Relaxed structures: CuIrGeS4

In CuIrGeS4, one Ge atom in 4 was replaced by Al or Si. All runs used one cell of 28 atoms, in which the atoms and the lattice relaxed.

CuIrGeS4 (Imma), relaxed in optPBE-vdW (VASP):
{"group": "Imma", "cell": {"a": 7.088, "b": 7.22, "c": 9.938}, "sites": [["Cu", "4e", 0, 0.25, 0.6221], ["Ge", "4c", 0.25, 0.25, 0.25], ["Ir", "4a", 0, 0, 0], ["S", "8h", 0, 0.0108, 0.2401], ["S", "8i", 0.2231, 0.25, 0.007]]}

CuIrGeS4 (Imma), relaxed in r2SCAN+rVV10 (our DFT code):
{"group": "Imma", "cell": {"a": 6.958, "b": 7.092, "c": 9.761}, "sites": [["Cu", "4e", 0, 0.25, 0.6209], ["Ge", "4c", 0.25, 0.25, 0.25], ["Ir", "4a", 0, 0, 0], ["S", "8h", 0, 0.0105, 0.2413], ["S", "8i", 0.2251, 0.25, 0.0074]]}

CuIrGeS4 (Imma), relaxed in HSE06 (our DFT code):
{"group": "Imma", "cell": {"a": 6.983, "b": 7.117, "c": 9.805}, "sites": [["Cu", "4e", 0, 0.25, 0.621], ["Ge", "4c", 0.25, 0.25, 0.25], ["Ir", "4a", 0, 0, 0], ["S", "8h", 0, 0.0137, 0.2396], ["S", "8i", 0.2221, 0.25, 0.0096]]}

Al substituting for Ge in CuIrGeS4 (Imma), 1 in 4, relaxed in r2SCAN (our DFT code):
{"group": "P2/m", "cell": {"a": 6.995, "b": 7.068, "c": 9.839, "beta": 90.26}, "sites": [["Al", "1b", 0, 0.5, 0], ["Cu", "2m", 0.2538, 0, 0.8738], ["Cu", "2n", 0.2484, 0.5, 0.6268], ["Ge", "1c", 0, 0, 0.5], ["Ge", "1e", 0.5, 0.5, 0], ["Ge", "1g", 0.5, 0, 0.5], ["Ir", "4o", 0.2496, 0.2498, 0.2501], ["S", "2m", 0.0235, 0, 0.2576], ["S", "2m", 0.4749, 0, 0.2581], ["S", "2n", 0.0202, 0.5, 0.2395], ["S", "2n", 0.4752, 0.5, 0.2423], ["S", "4o", 0.248, 0.2625, 0.01], ["S", "4o", 0.2498, 0.2408, 0.488]]}

Al substituting for Ge in CuIrGeS4 (Imma), 1 in 4, relaxed in PBEsol (our DFT code):
{"group": "P2/m", "cell": {"a": 6.915, "b": 7.058, "c": 9.764, "beta": 90.42}, "sites": [["Al", "1b", 0, 0.5, 0], ["Cu", "2m", 0.2548, 0, 0.874], ["Cu", "2n", 0.2493, 0.5, 0.6259], ["Ge", "1c", 0, 0, 0.5], ["Ge", "1e", 0.5, 0.5, 0], ["Ge", "1g", 0.5, 0, 0.5], ["Ir", "4o", 0.2482, 0.25, 0.2498], ["S", "2m", 0.0229, 0, 0.2561], ["S", "2m", 0.4734, 0, 0.2566], ["S", "2n", 0.0195, 0.5, 0.2411], ["S", "2n", 0.4736, 0.5, 0.2436], ["S", "4o", 0.2472, 0.2609, 0.0093], ["S", "4o", 0.2498, 0.2421, 0.488]]}

Al substituting for Ge in CuIrGeS4 (Imma), 1 in 4, relaxed in optPBE-vdW (VASP):
{"group": "P2/m", "cell": {"a": 7.092, "b": 7.169, "c": 9.972, "beta": 90.31}, "sites": [["Al", "1b", 0, 0.5, 0], ["Cu", "2m", 0.2548, 0, 0.8749], ["Cu", "2n", 0.2475, 0.5, 0.6268], ["Ge", "1c", 0, 0, 0.5], ["Ge", "1e", 0.5, 0.5, 0], ["Ge", "1g", 0.5, 0, 0.5], ["Ir", "4o", 0.249, 0.2499, 0.2498], ["S", "2m", 0.024, 0, 0.2569], ["S", "2m", 0.4732, 0, 0.2571], ["S", "2n", 0.0205, 0.5, 0.2385], ["S", "2n", 0.4737, 0.5, 0.2428], ["S", "4o", 0.2464, 0.2633, 0.0103], ["S", "4o", 0.2496, 0.2413, 0.4871]]}

Al substituting for Ge in CuIrGeS4 (Imma), 1 in 4, relaxed in r2SCAN+rVV10 (our DFT code):
{"group": "P2/m", "cell": {"a": 6.966, "b": 7.046, "c": 9.801, "beta": 90.29}, "sites": [["Al", "1b", 0, 0.5, 0], ["Cu", "2m", 0.2537, 0, 0.8733], ["Cu", "2n", 0.2487, 0.5, 0.627], ["Ge", "1c", 0, 0, 0.5], ["Ge", "1e", 0.5, 0.5, 0], ["Ge", "1g", 0.5, 0, 0.5], ["Ir", "4o", 0.2495, 0.2498, 0.25], ["S", "2m", 0.0227, 0, 0.2574], ["S", "2m", 0.4755, 0, 0.2579], ["S", "2n", 0.0195, 0.5, 0.2399], ["S", "2n", 0.4758, 0.5, 0.2425], ["S", "4o", 0.248, 0.262, 0.0094], ["S", "4o", 0.2498, 0.2411, 0.4885]]}

Al substituting for Ge in CuIrGeS4 (Imma), 1 in 4, relaxed in HSE06 (our DFT code):
{"group": "P2/m", "cell": {"a": 7.003, "b": 7.069, "c": 9.833, "beta": 90.21}, "sites": [["Al", "1b", 0, 0.5, 0], ["Cu", "2m", 0.254, 0, 0.874], ["Cu", "2n", 0.2474, 0.5, 0.6277], ["Ge", "1c", 0, 0, 0.5], ["Ge", "1e", 0.5, 0.5, 0], ["Ge", "1g", 0.5, 0, 0.5], ["Ir", "4o", 0.2497, 0.2499, 0.2503], ["S", "2m", 0.0261, 0, 0.2595], ["S", "2m", 0.4729, 0, 0.26], ["S", "2n", 0.0236, 0.5, 0.2392], ["S", "2n", 0.4727, 0.5, 0.2408], ["S", "4o", 0.2489, 0.2647, 0.0114], ["S", "4o", 0.25, 0.2374, 0.4875]]}

Si substituting for Ge in CuIrGeS4 (Imma), 1 in 4, relaxed in r2SCAN (our DFT code):
{"group": "P2/m", "cell": {"a": 6.952, "b": 7.098, "c": 9.76, "beta": 90.27}, "sites": [["Cu", "2m", 0.2508, 0, 0.8715], ["Cu", "2n", 0.2514, 0.5, 0.6299], ["Ge", "1c", 0, 0, 0.5], ["Ge", "1e", 0.5, 0.5, 0], ["Ge", "1g", 0.5, 0, 0.5], ["Ir", "4o", 0.2471, 0.2504, 0.2485], ["S", "2m", 0.0232, 0, 0.2573], ["S", "2m", 0.4725, 0, 0.256], ["S", "2n", 0.0202, 0.5, 0.2349], ["S", "2n", 0.4723, 0.5, 0.2419], ["S", "4o", 0.2415, 0.2665, 0.0069], ["S", "4o", 0.2495, 0.2399, 0.4902], ["Si", "1b", 0, 0.5, 0]]}

Si substituting for Ge in CuIrGeS4 (Imma), 1 in 4, relaxed in PBEsol (our DFT code):
{"group": "P2/m", "cell": {"a": 6.897, "b": 7.069, "c": 9.688, "beta": 90.27}, "sites": [["Cu", "2m", 0.2508, 0, 0.8721], ["Cu", "2n", 0.2513, 0.5, 0.6295], ["Ge", "1c", 0, 0, 0.5], ["Ge", "1e", 0.5, 0.5, 0], ["Ge", "1g", 0.5, 0, 0.5], ["Ir", "4o", 0.247, 0.2504, 0.2484], ["S", "2m", 0.0237, 0, 0.2561], ["S", "2m", 0.4718, 0, 0.2548], ["S", "2n", 0.0204, 0.5, 0.2359], ["S", "2n", 0.4716, 0.5, 0.2431], ["S", "4o", 0.2412, 0.2653, 0.0066], ["S", "4o", 0.2494, 0.2413, 0.4904], ["Si", "1b", 0, 0.5, 0]]}

Si substituting for Ge in CuIrGeS4 (Imma), 1 in 4, relaxed in optPBE-vdW (VASP):
{"group": "P2/m", "cell": {"a": 7.053, "b": 7.2, "c": 9.891, "beta": 90.3}, "sites": [["Cu", "2m", 0.2512, 0, 0.872], ["Cu", "2n", 0.2518, 0.5, 0.6293], ["Ge", "1c", 0, 0, 0.5], ["Ge", "1e", 0.5, 0.5, 0], ["Ge", "1g", 0.5, 0, 0.5], ["Ir", "4o", 0.2467, 0.2504, 0.2483], ["S", "2m", 0.0242, 0, 0.2566], ["S", "2m", 0.4708, 0, 0.2551], ["S", "2n", 0.0207, 0.5, 0.2345], ["S", "2n", 0.4706, 0.5, 0.2425], ["S", "4o", 0.2405, 0.267, 0.0072], ["S", "4o", 0.2493, 0.2401, 0.4894], ["Si", "1b", 0, 0.5, 0]]}

Si substituting for Ge in CuIrGeS4 (Imma), 1 in 4, relaxed in r2SCAN+rVV10 (our DFT code):
{"group": "P2/m", "cell": {"a": 6.929, "b": 7.075, "c": 9.719, "beta": 90.24}, "sites": [["Cu", "2m", 0.2507, 0, 0.8712], ["Cu", "2n", 0.2513, 0.5, 0.63], ["Ge", "1c", 0, 0, 0.5], ["Ge", "1e", 0.5, 0.5, 0], ["Ge", "1g", 0.5, 0, 0.5], ["Ir", "4o", 0.2472, 0.2504, 0.2485], ["S", "2m", 0.0228, 0, 0.2571], ["S", "2m", 0.4732, 0, 0.2558], ["S", "2n", 0.0198, 0.5, 0.2352], ["S", "2n", 0.473, 0.5, 0.2421], ["S", "4o", 0.2416, 0.2661, 0.0064], ["S", "4o", 0.2495, 0.2402, 0.4909], ["Si", "1b", 0, 0.5, 0]]}

Si substituting for Ge in CuIrGeS4 (Imma), 1 in 4, relaxed in HSE06 (our DFT code):
{"group": "P2/m", "cell": {"a": 6.947, "b": 7.103, "c": 9.764, "beta": 90.33}, "sites": [["Cu", "2m", 0.2512, 0, 0.8717], ["Cu", "2n", 0.2508, 0.5, 0.63], ["Ge", "1c", 0, 0, 0.5], ["Ge", "1e", 0.5, 0.5, 0], ["Ge", "1g", 0.5, 0, 0.5], ["Ir", "4o", 0.2469, 0.2504, 0.2484], ["S", "2m", 0.0253, 0, 0.2591], ["S", "2m", 0.4702, 0, 0.2579], ["S", "2n", 0.0224, 0.5, 0.2333], ["S", "2n", 0.47, 0.5, 0.2399], ["S", "4o", 0.2414, 0.2692, 0.008], ["S", "4o", 0.2495, 0.2371, 0.489], ["Si", "1b", 0, 0.5, 0]]}
